Relaxed structures from a DFT study of these cases:
- the reaction O-H* + HfCp(NMe2)3 → O-Hf(C5H5)(NMe2)2* + HNMe2 (HfCp(NMe2)3 = (cyclopentadienyl)tris(dimethylamido)hafnium) at a full inhibitor layer of bis(dimethylamino)dimethylsilane (bound by SiMe2(NMe2)2 + H* → SiC4H12N* + C2H7N; 2.1 per nm²) on amorphous SiO2 with 4.1 OH per nm²
- the reaction O-[C4H12NSi]* + HfCp(NMe2)3 → O-Hf(C5H5)(NMe2)2* + [C4H12NSi]NMe2 (HfCp(NMe2)3 = (cyclopentadienyl)tris(dimethylamido)hafnium) at a full inhibitor layer of bis(dimethylamino)dimethylsilane (bound by SiMe2(NMe2)2 + H* → SiC4H12N* + C2H7N; 2.1 per nm²) on amorphous SiO2 with 4.1 OH per nm²
- (cyclopentadienyl)tris(dimethylamido)hafnium adsorbed on a full inhibitor layer of bis(dimethylamino)dimethylsilane (bound by SiMe2(NMe2)2 + H* → SiC4H12N* + C2H7N; 2.1 per nm²) on amorphous SiO2 with 4.1 OH per nm²
- the reaction O-[C4H12NSi]* + HfCp(NMe2)3 → O-Hf(C5H5)(NMe2)2* + [C4H12NSi]NMe2 (HfCp(NMe2)3 = (cyclopentadienyl)tris(dimethylamido)hafnium) at a full inhibitor layer of bis(dimethylamino)dimethylsilane (bound by SiMe2(NMe2)2 + H* → SiC4H12N* + C2H7N; 2.1 per nm²), less one molecule per cell, on amorphous SiO2 with 4.1 OH per nm²
- the reaction O-H* + HfCp(NMe2)3 → O-Hf(C5H5)(NMe2)2* + HNMe2 (HfCp(NMe2)3 = (cyclopentadienyl)tris(dimethylamido)hafnium) at a full inhibitor layer of bis(dimethylamino)dimethylsilane (bound by SiMe2(NMe2)2 + H* → SiC4H12N* + C2H7N; 2.1 per nm²), less one molecule per cell, on amorphous SiO2 with 4.1 OH per nm²
- (cyclopentadienyl)tris(dimethylamido)hafnium adsorbed on a full inhibitor layer of bis(dimethylamino)dimethylsilane (bound by SiMe2(NMe2)2 + H* → SiC4H12N* + C2H7N; 2.1 per nm²), less one molecule per cell, on amorphous SiO2 with 4.1 OH per nm²

They can include metastable forms and reference structures, such as a clean host or a free molecule. Learned potentials proposed many of the starting structures, and made any amorphous part.

A slab (C23H68HfN6O60Si32), relaxed in r2SCAN+rVV10 with the first 34 atoms held:
190
Lattice="12.0481 0 0 -0.1842 12.0409 0 0 0 30" pbc="T T F"
H 6.495 8.504 6
H 1.397 2.37 6.221
H 5.891 4.253 6.189
H 11.44 11.547 6.236
O 0.269 11.591 6.618
O 0.771 2.226 6.933
O 8.161 3.645 7.092
H 10.633 4.226 7.212
Si 6.606 3.958 7.436
Si 6.571 8.685 7.449
Si 0.771 0.764 7.654
O 7.192 10.182 7.744
H 2.94 4.14 7.884
Si 9.444 3.98 8.027
O 5.941 2.668 8.148
O 7.549 7.546 8.092
O 5.076 8.57 8.086
O 2.237 0.405 8.21
O 6.488 5.182 8.481
O 9.145 0.083 8.704
O 11.695 0.874 8.784
O 9.067 5.368 8.81
O 3.884 10.753 8.875
O 9.703 2.679 8.951
Si 7.654 6.183 8.968
Si 7.948 10.878 9.001
Si 3.326 0.06 9.346
Si 10.2 1.178 9.301
Si 4.285 9.267 9.312
O 8.806 9.659 9.647
O 2.968 8.441 9.835
O 6.863 11.426 10.101
O 5.329 9.28 10.562
O 2.308 11.819 10.685
Si 3.008 4.296 9.335
O 3.007 5.892 9.47
O 4.472 1.163 9.66
Si 5.365 2.514 9.667
O 4.379 3.743 9.991
O 1.797 3.607 10.169
O 7.311 6.464 10.516
Si 2.847 7.025 10.578
O 6.537 2.617 10.796
O 10.351 1.098 10.904
Si 9.193 9.477 11.213
O 1.409 6.804 11.294
O 10.67 10.038 11.449
O 11.732 3.254 11.587
O 4.138 7.036 11.576
Si 1.297 3.32 11.687
O 9.025 7.966 11.732
Si 7.097 11.485 11.706
O 9.044 3.158 11.808
Si 4.988 8.391 11.915
O 7.98 0.845 12.02
Si 10.455 2.339 11.954
Si 7.61 2.414 11.999
Si 7.695 7.063 11.958
Si 2.009 0.304 12.131
O 8.145 10.33 12.111
O 1.991 1.939 12.227
O 0.31 11.863 12.332
O 6.42 7.932 12.521
O 1.67 4.591 12.66
Si 11.434 10.62 12.746
O 5.853 11.348 12.733
Si 1.135 6.135 12.753
O 4.009 9.252 12.868
O 8.043 5.905 13.006
H 5.223 5.52 13.118
O 0.316 9.386 13.217
O 11.659 6.18 13.312
O 2.743 11.614 13.253
O 10.734 1.783 13.439
O 7.06 2.705 13.493
O 1.9 7.174 13.761
O 10.356 11.198 13.828
H 5.162 3.935 13.872
Si 3.359 10.275 13.943
C 4.896 4.983 14.007
H 3.807 5.06 14.037
Si 1.12 8.514 14.319
H 7.856 10.169 14.298
Si 5.925 11.297 14.386
Si 10.264 0.645 14.481
Si 8.496 5.753 14.562
O 8.703 0.93 14.78
O 9.165 4.309 14.822
Si 7.356 1.832 14.859
Si 11.249 6.567 14.866
O 9.659 6.855 14.886
O 2.276 9.493 14.866
O 7.111 10.323 14.889
O 4.532 10.715 14.946
O 6.161 0.751 14.983
O -0.015 7.945 15.322
H 8.705 3.792 15.512
O 7.214 6.021 15.498
H 5.154 8.115 15.525
Si 5.598 5.709 15.555
O 11.756 5.411 15.843
H 3.669 7.208 15.82
O 11.077 0.724 15.865
H 3.927 3.358 15.857
H 1.61 0.858 16.007
O 7.403 2.789 16.146
C 4.733 7.258 16.057
H 10.289 9.525 16.134
H 6.601 3.425 16.376
H 2.655 11.69 16.411
H 8.966 10.577 16.646
C 1.929 0.142 16.766
H 1.48 3.299 16.844
C 4.188 3.75 16.841
N 5.481 4.444 16.794
C 9.967 10.222 16.908
N 0.706 11.197 17.003
H 11.912 2.677 17.076
H 4.842 7.466 17.122
Si 11.103 11.68 17.104
H 3.388 4.419 17.18
Si -0.014 5.11 17.449
H 2.13 6.33 17.354
H 4.238 2.912 17.537
C 0.6 3.369 17.486
H 1.975 9.587 17.466
H 6.996 9.937 17.601
H 2.195 0.705 17.677
H 4.378 10.462 17.669
H 9.872 9.667 17.845
H 8.814 4.28 17.852
H 9.165 6.758 17.852
C 1.147 10.153 17.907
C 1.278 6.315 18.037
H 5.642 1.314 18.067
C 5.884 4.87 18.142
H 6.772 5.5 18.085
H 0.906 7.337 18.092
H 0.331 9.453 18.102
C 6.282 9.485 18.274
C 4.895 9.768 18.315
H 10.121 3.246 18.438
N 10.608 5.29 18.385
H 10.728 7.391 18.386
H 0.887 3.039 18.486
C 9.648 4.219 18.565
H 5.09 5.443 18.636
C 9.999 6.595 18.553
C 10.871 0.468 18.717
H 9.828 0.791 18.745
H 6.118 3.994 18.754
H 4.408 0.381 18.939
H 11.503 1.329 18.935
H 1.492 10.552 18.877
H 1.644 6.035 19.028
C 5.263 1.05 19.068
H 7.787 1.752 19.169
C 6.551 8.485 19.235
C 4.308 8.94 19.299
H 4.878 1.973 19.534
H 7.519 8.06 19.457
H 10.824 11.788 19.528
H 9.219 4.254 19.576
H 9.607 6.711 19.573
H 3.264 8.924 19.574
N 6.289 0.446 19.889
C 5.332 8.15 19.872
H 8.763 10.281 19.991
C 7.37 1.378 20.118
Hf 5.864 10.567 20.528
H 8.172 0.91 20.69
H 7.023 2.261 20.681
H 5.214 7.427 20.667
C 8.814 10.137 21.076
H 9.22 9.129 21.264
H 9.549 10.861 21.462
N 7.519 10.333 21.688
N 4.362 10.758 21.902
H 4.786 0.803 22.022
H 3.794 8.739 22.096
H 3.106 0.248 22.179
H 2.449 9.892 22.184
C 4.153 0.014 22.428
C 3.506 9.728 22.451
C 7.592 10.212 23.128
H 7.952 9.218 23.436
H 4.234 0.039 23.525
H 3.558 9.714 23.55
H 6.608 10.371 23.571
H 8.285 10.951 23.556

A slab (C23H68HfN6O60Si32), relaxed in r2SCAN+rVV10 with the first 34 atoms held:
190
Lattice="12.0481 0 0 -0.1842 12.0409 0 0 0 30" pbc="T T F"
H 6.495 8.504 6
H 1.397 2.37 6.221
H 5.891 4.253 6.189
H 11.44 11.547 6.236
O 0.269 11.591 6.618
O 0.771 2.226 6.933
O 8.161 3.645 7.092
H 10.633 4.226 7.212
Si 6.606 3.958 7.436
Si 6.571 8.685 7.449
Si 0.771 0.764 7.654
O 7.192 10.182 7.744
H 2.94 4.14 7.884
Si 9.444 3.98 8.027
O 5.941 2.668 8.148
O 7.549 7.546 8.092
O 5.076 8.57 8.086
O 2.237 0.405 8.21
O 6.488 5.182 8.481
O 9.145 0.083 8.704
O 11.695 0.874 8.784
O 9.067 5.368 8.81
O 3.884 10.753 8.875
O 9.703 2.679 8.951
Si 7.654 6.183 8.968
Si 7.948 10.878 9.001
Si 3.326 0.06 9.346
Si 10.2 1.178 9.301
Si 4.285 9.267 9.312
O 8.806 9.659 9.647
O 2.968 8.441 9.835
O 6.863 11.426 10.101
O 5.329 9.28 10.562
O 2.308 11.819 10.685
Si 3.004 4.295 9.334
O 3.006 5.891 9.464
O 4.472 1.163 9.661
Si 5.363 2.516 9.666
O 4.374 3.743 9.99
O 1.793 3.606 10.168
O 7.311 6.463 10.517
Si 2.852 7.022 10.575
O 6.534 2.632 10.795
O 10.344 1.096 10.905
Si 9.192 9.476 11.213
O 1.416 6.801 11.293
O 10.678 10.018 11.448
O 11.731 3.252 11.59
O 4.144 7.028 11.572
Si 1.296 3.317 11.687
O 9.014 7.968 11.739
Si 7.096 11.488 11.707
O 9.044 3.16 11.81
Si 4.985 8.392 11.913
O 7.957 0.858 12.027
Si 10.452 2.337 11.955
Si 7.602 2.43 12.001
Si 7.683 7.065 11.962
Si 2.004 0.3 12.13
O 8.158 10.346 12.108
O 1.987 1.934 12.227
O 0.305 11.857 12.327
O 6.413 7.938 12.525
O 1.677 4.585 12.659
Si 1.146 6.13 12.75
Si 11.437 10.609 12.743
O 5.853 11.331 12.732
O 3.995 9.244 12.86
O 8.015 5.912 13.021
O 0.328 9.384 13.223
O 11.665 6.186 13.297
O 2.733 11.607 13.253
O 10.735 1.774 13.438
O 7.054 2.741 13.496
H 4.836 5.719 13.501
O 1.911 7.165 13.762
O 10.355 11.186 13.822
Si 3.358 10.271 13.939
H 5.124 4.076 14.063
Si 1.13 8.505 14.32
C 4.753 5.057 14.365
H 7.887 10.223 14.353
Si 5.925 11.303 14.389
Si 10.256 0.632 14.471
H 3.686 4.97 14.59
Si 8.507 5.744 14.561
O 8.692 0.922 14.751
Si 7.355 1.839 14.843
O 9.193 4.298 14.767
O 6.145 0.776 14.941
Si 11.261 6.558 14.854
O 9.671 6.844 14.884
O 2.288 9.479 14.872
O 7.106 10.334 14.905
O 4.531 10.714 14.936
O -0.006 7.934 15.321
H 8.79 3.772 15.482
O 7.262 5.997 15.548
H 1.593 0.733 15.836
O 11.776 5.389 15.81
Si 5.66 5.75 15.817
H 5.424 8.189 15.831
O 11.055 0.709 15.863
H 10.264 9.56 16.117
O 7.463 2.767 16.152
H 4.168 3.237 16.312
H 3.885 7.433 16.251
H 2.627 11.591 16.341
C 4.966 7.371 16.393
H 6.752 3.443 16.459
H 1.66 3.299 16.622
C 1.917 0.093 16.658
H 8.933 10.525 16.783
H 0.061 2.634 16.871
C 9.967 10.207 16.943
N 0.686 11.188 17.008
N 5.674 4.504 17.073
Si 11.086 11.679 17.114
C 0.796 3.32 17.292
C 4.503 3.648 17.265
H 2.342 6.123 17.267
Si 0.15 5.049 17.374
H 5.18 7.554 17.448
H 4.86 0.597 17.463
H 2.21 0.741 17.497
H 1.964 9.588 17.468
H 8.969 4.572 17.626
H 3.667 4.182 17.735
H 4.342 10.006 17.737
H 1.151 7.293 17.804
H 4.77 2.813 17.922
H 10.125 3.26 17.884
C 1.464 6.253 17.906
H 9.968 9.602 17.855
C 1.155 10.169 17.927
C 5.373 11.96 17.931
C 5.201 10.568 18.069
H 7.031 5.636 18.227
H 9.641 6.905 18.169
H 0.347 9.476 18.172
H 1.114 2.944 18.266
C 9.764 4.205 18.29
C 6.204 4.939 18.369
N 10.844 5.165 18.423
C 6.821 0.262 18.48
H 7.246 1.256 18.504
C 10.858 0.534 18.698
H 9.83 0.908 18.678
C 6.351 10.045 18.709
H 11.521 1.378 18.892
H 6.576 4.076 18.931
H 1.775 6.084 18.94
C 10.358 6.455 18.876
H 1.546 10.586 18.87
H 5.43 5.43 18.975
H 11.184 7.155 19.011
H 6.529 9.011 18.967
C 7.239 11.115 18.955
H 9.307 4 19.267
H 2.95 2.23 19.428
H 8.199 11.04 19.441
H 10.757 11.888 19.546
H 4.274 8.521 19.589
H 2.639 0.51 19.723
H 9.849 6.352 19.842
H 2.576 8.684 20.059
C 2.993 1.434 20.189
C 3.614 8.784 20.414
Hf 5.219 11.59 20.41
N 4.32 1.263 20.732
H 4.789 3.331 20.743
N 3.882 10.119 20.901
H 8.068 1.002 20.999
H 2.268 1.705 20.975
H 3.751 8.034 21.208
C 4.761 2.458 21.415
H 1.917 10.378 21.656
H 5.76 2.318 21.832
C 7.969 0.432 21.926
C 2.966 10.434 21.988
N 6.552 11.719 21.952
H 8.671 11.823 22.015
H 4.085 2.719 22.244
H 3.142 11.442 22.371
H 8.014 1.15 22.759
H 3.079 9.729 22.825
H 5.496 10.415 23.219
C 6.416 11 23.203
H 7.256 10.306 23.363
H 6.398 11.687 24.063

A slab (C23H68HfN6O60Si32), relaxed in r2SCAN+rVV10 with the first 34 atoms held:
190
Lattice="12.0481 0 0 -0.1842 12.0409 0 0 0 30" pbc="T T F"
H 6.495 8.504 6
H 1.397 2.37 6.221
H 5.891 4.253 6.189
H 11.44 11.547 6.236
O 0.269 11.591 6.618
O 0.771 2.226 6.933
O 8.161 3.645 7.092
H 10.633 4.226 7.212
Si 6.606 3.958 7.436
Si 6.571 8.685 7.449
Si 0.771 0.764 7.654
O 7.192 10.182 7.744
H 2.94 4.14 7.884
Si 9.444 3.98 8.027
O 5.941 2.668 8.148
O 7.549 7.546 8.092
O 5.076 8.57 8.086
O 2.237 0.405 8.21
O 6.488 5.182 8.481
O 9.145 0.083 8.704
O 11.695 0.874 8.784
O 9.067 5.368 8.81
O 3.884 10.753 8.875
O 9.703 2.679 8.951
Si 7.654 6.183 8.968
Si 7.948 10.878 9.001
Si 3.326 0.06 9.346
Si 10.2 1.178 9.301
Si 4.285 9.267 9.312
O 8.806 9.659 9.647
O 2.968 8.441 9.835
O 6.863 11.426 10.101
O 5.329 9.28 10.562
O 2.308 11.819 10.685
Si 3.005 4.294 9.334
O 3.005 5.891 9.463
O 4.473 1.163 9.661
Si 5.363 2.516 9.667
O 4.375 3.743 9.991
O 1.792 3.604 10.166
O 7.31 6.464 10.517
Si 2.853 7.022 10.573
O 6.535 2.63 10.795
O 10.343 1.094 10.905
Si 9.191 9.476 11.214
O 1.418 6.803 11.292
O 10.676 10.02 11.45
O 11.73 3.249 11.591
O 4.146 7.027 11.57
Si 1.296 3.316 11.686
O 9.014 7.966 11.74
Si 7.094 11.487 11.707
O 9.045 3.158 11.812
Si 4.984 8.391 11.912
O 7.954 0.857 12.031
Si 10.453 2.334 11.958
Si 7.602 2.429 12.003
Si 7.682 7.064 11.963
Si 2.005 0.3 12.131
O 8.156 10.345 12.109
O 1.988 1.934 12.227
O 0.306 11.856 12.33
O 6.413 7.939 12.526
O 1.677 4.585 12.657
Si 1.147 6.129 12.747
Si 11.437 10.608 12.746
O 5.849 11.328 12.729
O 3.993 9.241 12.86
O 8.009 5.907 13.02
O 0.331 9.382 13.217
O 11.665 6.184 13.288
O 2.736 11.605 13.253
O 10.738 1.77 13.439
O 7.049 2.743 13.496
H 4.82 5.745 13.539
O 1.911 7.163 13.76
O 10.356 11.183 13.828
Si 3.359 10.269 13.94
H 5.094 4.097 14.095
Si 1.13 8.503 14.318
H 7.887 10.221 14.339
C 4.734 5.082 14.402
Si 5.927 11.301 14.387
Si 10.257 0.632 14.477
H 3.668 5.005 14.633
Si 8.506 5.737 14.558
O 8.693 0.93 14.757
Si 7.353 1.842 14.843
O 9.197 4.292 14.759
Si 11.258 6.558 14.845
O 6.145 0.774 14.938
O 9.668 6.841 14.875
O 2.288 9.477 14.871
O 7.113 10.337 14.901
O 4.534 10.709 14.937
O -0.009 7.933 15.315
H 8.807 3.771 15.484
O 7.268 5.983 15.553
H 5.331 8.18 15.732
O 11.77 5.387 15.8
Si 5.665 5.76 15.846
O 11.059 0.709 15.867
H 1.595 0.759 15.856
H 10.295 9.543 16.144
O 7.456 2.766 16.155
H 2.634 11.607 16.325
H 4.136 3.271 16.359
C 5.024 7.396 16.432
H 6.747 3.435 16.468
H 3.936 7.427 16.513
C 1.93 0.107 16.664
H 1.649 3.299 16.673
H 8.953 10.522 16.768
H 0.04 2.645 16.885
C 9.984 10.205 16.954
N 0.702 11.201 17.017
N 5.671 4.514 17.102
Si 11.099 11.681 17.12
H 2.308 6.145 17.183
C 0.769 3.33 17.32
C 4.486 3.68 17.308
Si 0.137 5.064 17.371
H 5.449 7.663 17.402
H 2.239 0.742 17.508
H 4.919 0.655 17.46
H 1.983 9.597 17.462
H 8.978 4.499 17.657
H 3.663 4.231 17.783
H 1.15 7.305 17.807
H 4.35 10.073 17.773
C 1.467 6.264 17.872
H 9.965 9.618 17.876
C 1.176 10.176 17.928
C 5.418 12.013 17.942
H 4.744 2.844 17.968
H 10.167 3.248 18.042
H 9.567 6.886 18.049
C 5.221 10.624 18.097
H 7.067 5.614 18.241
H 0.368 9.482 18.172
H 1.062 2.96 18.304
C 9.775 4.214 18.359
C 6.22 4.942 18.393
N 10.83 5.21 18.416
C 6.871 0.299 18.488
H 7.313 1.286 18.505
C 10.868 0.532 18.706
H 9.841 0.907 18.683
C 6.361 10.09 18.743
C 10.311 6.517 18.775
H 11.117 7.251 18.832
H 11.533 1.373 18.906
H 1.83 6.073 18.885
H 1.571 10.586 18.873
H 6.571 4.072 18.959
H 5.465 5.461 19
H 6.522 9.058 19.019
C 7.264 11.147 18.981
H 9.313 4.085 19.348
H 2.857 2.225 19.428
H 8.222 11.057 19.47
H 10.763 11.882 19.552
H 2.602 0.498 19.742
H 4.36 8.588 19.672
H 9.825 6.478 19.758
H 2.642 8.71 20.081
C 2.93 1.438 20.196
Hf 5.215 11.677 20.398
C 3.665 8.852 20.467
N 4.27 1.316 20.726
H 4.671 3.398 20.686
H 8.377 0.826 20.907
N 3.87 10.209 20.927
H 2.206 1.693 20.988
H 3.797 8.127 21.286
C 4.679 2.54 21.378
H 1.868 10.376 21.596
H 5.688 2.437 21.783
C 8.092 0.47 21.898
N 6.57 11.968 21.901
C 2.897 10.51 21.967
H 4.001 2.797 22.207
H 8.657 11.77 22.223
H 2.996 11.541 22.313
H 8.172 1.324 22.59
H 3.014 9.844 22.836
H 5.165 11.19 23.268
C 6.17 11.617 23.251
H 6.85 10.873 23.695
H 6.358 0.457 23.913

A slab (C12H45N3O60Si32), relaxed in r2SCAN+rVV10 with the first 34 atoms held:
152
Lattice="12.0481 0 0 -0.1842 12.0409 0 0 0 27.5" pbc="T T F"
H 6.495 8.504 6
H 1.397 2.37 6.221
H 5.891 4.253 6.189
H 11.44 11.547 6.235
O 0.269 11.591 6.618
O 0.771 2.226 6.933
O 8.161 3.645 7.092
H 10.633 4.226 7.212
Si 6.606 3.958 7.436
Si 6.571 8.685 7.449
Si 0.771 0.764 7.654
O 7.192 10.182 7.743
H 2.94 4.14 7.884
Si 9.444 3.98 8.027
O 5.941 2.668 8.148
O 7.549 7.546 8.092
O 5.076 8.57 8.086
O 2.237 0.405 8.21
O 6.488 5.182 8.481
O 9.145 0.083 8.704
O 11.695 0.874 8.784
O 9.067 5.368 8.81
O 3.884 10.753 8.875
O 9.703 2.679 8.951
Si 7.654 6.183 8.968
Si 7.948 10.878 9
Si 3.326 0.06 9.347
Si 10.2 1.178 9.301
Si 4.285 9.267 9.312
O 8.806 9.659 9.647
O 2.968 8.441 9.835
O 6.863 11.426 10.101
O 5.329 9.28 10.562
O 2.308 11.819 10.685
Si 3.006 4.293 9.334
O 3.011 5.89 9.466
O 4.473 1.162 9.66
Si 5.364 2.515 9.666
O 4.376 3.741 9.991
O 1.795 3.603 10.166
O 7.307 6.462 10.517
Si 2.852 7.022 10.574
O 6.537 2.627 10.794
O 10.348 1.098 10.904
Si 9.189 9.472 11.214
O 1.416 6.801 11.29
O 10.674 10.012 11.448
O 11.732 3.254 11.591
O 4.141 7.033 11.574
Si 1.297 3.315 11.686
O 9.011 7.963 11.739
Si 7.096 11.489 11.706
O 9.045 3.159 11.817
Si 4.983 8.395 11.915
O 7.968 0.854 12.02
Si 10.455 2.337 11.958
Si 7.604 2.424 12.001
Si 7.679 7.062 11.963
Si 2.003 0.297 12.131
O 8.15 10.339 12.108
O 1.985 1.931 12.227
O 0.305 11.849 12.322
O 6.412 7.939 12.525
O 1.684 4.583 12.656
Si 1.15 6.126 12.746
Si 11.437 10.602 12.742
O 5.85 11.351 12.732
O 4.001 9.25 12.868
O 8.005 5.906 13.022
O 0.326 9.377 13.222
O 11.669 6.175 13.291
O 2.729 11.605 13.258
O 10.744 1.77 13.437
O 7.043 2.72 13.494
H 4.904 5.781 13.464
O 1.913 7.163 13.758
O 10.354 11.181 13.817
Si 3.355 10.272 13.949
H 5.125 4.129 14.024
C 4.774 5.119 14.32
Si 1.129 8.5 14.321
H 7.862 10.189 14.309
Si 5.921 11.302 14.387
Si 10.263 0.628 14.469
H 3.7 5.064 14.512
Si 8.508 5.738 14.558
O 8.698 0.919 14.746
Si 7.362 1.832 14.847
O 9.196 4.294 14.766
Si 11.261 6.547 14.846
O 9.673 6.842 14.865
O 2.283 9.478 14.875
O 7.1 10.32 14.885
O 4.529 10.719 14.945
O 6.161 0.759 14.98
O -0.006 7.921 15.319
H 8.785 3.768 15.478
O 7.274 5.99 15.558
O 11.762 5.374 15.807
Si 5.664 5.765 15.803
H 5.456 8.194 15.809
O 11.06 0.694 15.861
H 1.589 0.778 16.053
O 7.471 2.772 16.146
H 10.206 9.518 16.126
H 4.083 3.328 16.165
H 3.926 7.471 16.303
H 6.737 3.437 16.428
C 5.009 7.392 16.403
H 2.602 11.587 16.488
H 8.882 10.548 16.686
C 1.883 0.065 16.823
H 1.543 3.216 16.766
C 9.895 10.204 16.915
H 11.959 2.646 17.044
N 5.636 4.475 17.013
C 4.451 3.626 17.147
H 2.312 6.129 17.071
N 0.635 11.143 17.05
Si 11.039 11.654 17.111
C 0.678 3.32 17.425
Si 0.124 5.08 17.384
H 5.268 7.586 17.447
H 1.917 9.554 17.523
H 2.15 0.63 17.731
H 4.711 2.715 17.695
H 3.641 4.128 17.69
H 9.378 6.743 17.74
C 1.519 6.232 17.816
H 1.221 7.28 17.822
H 9.829 9.638 17.847
H 9.076 4.229 17.937
C 1.052 10.079 17.943
H 0.247 9.353 18.068
H 7.022 5.507 18.217
H 10.945 7.427 18.179
C 6.169 4.836 18.329
H 0.978 2.993 18.423
N 10.829 5.341 18.422
C 10.218 6.658 18.447
H 9.765 0.932 18.617
C 10.764 0.492 18.69
H 10.36 3.322 18.748
C 9.868 4.291 18.699
H 1.94 5.993 18.795
H 6.511 3.94 18.855
H 5.412 5.332 18.95
H 1.34 10.446 18.942
H 11.467 1.283 18.952
H 9.838 6.892 19.449
H 10.564 11.818 19.517
H 9.383 4.47 19.666

A slab (C23H68HfN6O60Si32), relaxed in r2SCAN+rVV10 with the first 34 atoms held:
190
Lattice="12.0481 0 0 -0.1842 12.0409 0 0 0 30" pbc="T T F"
H 6.495 8.504 6
H 1.397 2.37 6.221
H 5.891 4.253 6.189
H 11.44 11.547 6.236
O 0.269 11.591 6.618
O 0.771 2.226 6.933
O 8.161 3.645 7.092
H 10.633 4.226 7.212
Si 6.606 3.958 7.436
Si 6.571 8.685 7.449
Si 0.771 0.764 7.654
O 7.192 10.182 7.744
H 2.94 4.14 7.884
Si 9.444 3.98 8.027
O 5.941 2.668 8.148
O 7.549 7.546 8.092
O 5.076 8.57 8.086
O 2.237 0.405 8.21
O 6.488 5.182 8.481
O 9.145 0.083 8.704
O 11.695 0.874 8.784
O 9.067 5.368 8.81
O 3.884 10.753 8.875
O 9.703 2.679 8.951
Si 7.654 6.183 8.968
Si 7.948 10.878 9.001
Si 3.326 0.06 9.346
Si 10.2 1.178 9.301
Si 4.285 9.267 9.312
O 8.806 9.659 9.647
O 2.968 8.441 9.835
O 6.863 11.426 10.101
O 5.329 9.28 10.562
O 2.308 11.819 10.685
Si 3.016 4.292 9.333
O 3.029 5.89 9.454
O 4.478 1.16 9.664
Si 5.38 2.51 9.687
O 4.382 3.735 9.995
O 1.793 3.615 10.166
O 7.305 6.439 10.532
Si 2.848 7.016 10.566
O 10.319 1.086 10.908
O 6.517 2.616 10.87
Si 9.211 9.453 11.199
O 1.398 6.768 11.256
O 10.718 9.951 11.398
O 11.72 3.238 11.595
O 4.13 7.025 11.578
Si 1.287 3.319 11.68
O 9.001 7.946 11.724
Si 7.117 11.455 11.705
O 9.036 3.133 11.868
Si 4.95 8.405 11.901
Si 10.449 2.311 11.974
Si 7.639 7.095 11.967
Si 1.984 0.305 12.118
O 7.911 0.835 12.12
Si 7.587 2.414 12.098
O 8.21 10.351 12.078
O 1.971 1.936 12.224
O 0.29 11.845 12.287
O 6.392 8.013 12.508
O 1.677 4.578 12.662
Si 1.148 6.127 12.731
Si 11.433 10.584 12.697
O 5.854 11.201 12.683
O 3.93 9.262 12.809
O 7.881 6.038 13.155
O 0.334 9.385 13.214
O 11.691 6.139 13.344
O 2.703 11.637 13.265
O 10.756 1.746 13.455
O 7.142 2.744 13.634
O 1.927 7.193 13.69
O 10.321 11.155 13.733
Si 3.337 10.287 13.907
Si 1.151 8.509 14.297
Si 5.97 11.178 14.325
Si 10.308 0.563 14.472
Si 8.253 6.283 14.723
O 9.694 7.023 14.796
H 7.164 9.289 14.77
O 6.297 0.621 14.877
O 8.812 0.966 14.919
Si 11.234 6.601 14.861
O 2.304 9.476 14.856
O 7.158 10.25 14.886
O 4.532 10.707 14.884
Si 7.406 1.79 14.97
H 4.869 2.644 15.344
H 1.015 2.907 15.276
O 0.061 7.912 15.326
H 2.649 5.441 15.355
O 7.203 7.319 15.419
O 8.429 4.9 15.5
H 7.786 4.212 15.746
O 11.228 0.476 15.79
H 3.186 2.871 15.833
H 1.838 0.306 16.004
O 11.51 5.473 15.956
H 3.98 1.3 16.055
C 4.125 2.377 16.087
H 4.335 8.179 16.064
H 9.13 10.312 16.118
H 11.592 2.755 16.208
H 5.415 5.226 16.24
O 7.194 2.596 16.335
C 0.598 3.009 16.283
C 2.302 5.614 16.374
H 2.238 6.695 16.526
H 10.367 9.151 16.525
H 2.726 11.101 16.666
Si 0.692 4.773 16.809
C 1.807 11.666 16.842
H 1.069 2.26 16.913
H 9.395 3.212 16.905
Si 6.466 7.334 16.914
C 4.968 8.409 16.924
H 5.187 9.473 16.909
C 9.893 10.075 16.861
N 0.69 10.756 16.968
Si 11.147 11.43 17.032
H 7.578 11.582 16.969
H 4.903 11.739 17.025
H 3.073 5.252 17.057
C 5.887 5.585 17.159
H 4.864 3.772 17.314
N 4.588 2.799 17.423
H 6.717 4.927 17.42
H 9.086 6.516 17.476
H 1.777 9.059 17.563
H 2.152 0.228 17.753
H 4.382 8.195 17.823
H 9.368 9.873 17.796
C 6.973 11.778 17.839
H 2.587 3.252 17.934
C 0.973 9.709 17.93
C 5.561 11.845 17.872
C 9.623 3.389 17.951
H 5.16 5.575 17.975
H 9.798 4.464 18.082
H 0.034 7.03 18.135
N 7.564 7.824 18.132
H 0.087 9.093 18.09
H 10.572 2.896 18.185
Hf 6.715 2.115 18.375
C 3.474 2.814 18.383
C 8.792 7.089 18.358
N 0.4 5.003 18.482
C 11.128 0.321 18.628
H 10.216 0.918 18.641
H 9.612 7.777 18.594
H 3.231 1.8 18.697
H 11.969 0.998 18.799
N 8.566 2.91 18.816
H 1.29 10.108 18.909
C 0.242 6.355 18.966
H 0.648 3.032 19.148
H 6.287 9.197 19.091
C 5.352 0.071 19.199
H 8.704 6.382 19.198
C 7.448 11.995 19.156
H 3.76 3.39 19.256
C 7.152 8.57 19.305
H 4.335 0.17 19.547
C 0.557 4.043 19.545
H 1.138 6.726 19.489
H 10.912 11.661 19.469
H 8.478 11.996 19.472
H 7.1 4.875 19.584
H 7.961 9.235 19.632
H 11.446 6.421 19.666
C 6.519 0.168 19.993
N 5.98 3.148 20.053
C 9.03 2.974 20.191
H 11.735 4.058 20.214
H 1.449 4.248 20.158
H 6.91 7.909 20.152
H 9.933 2.362 20.336
C 6.365 4.526 20.306
H 5.496 5.206 20.271
H 9.3 4.004 20.474
H 8.265 2.626 20.886
H 4.694 1.757 21.002
H 6.559 0.375 21.051
C 5.141 2.735 21.159
H 4.315 3.445 21.333
H 6.801 4.637 21.311
H 5.713 2.702 22.102
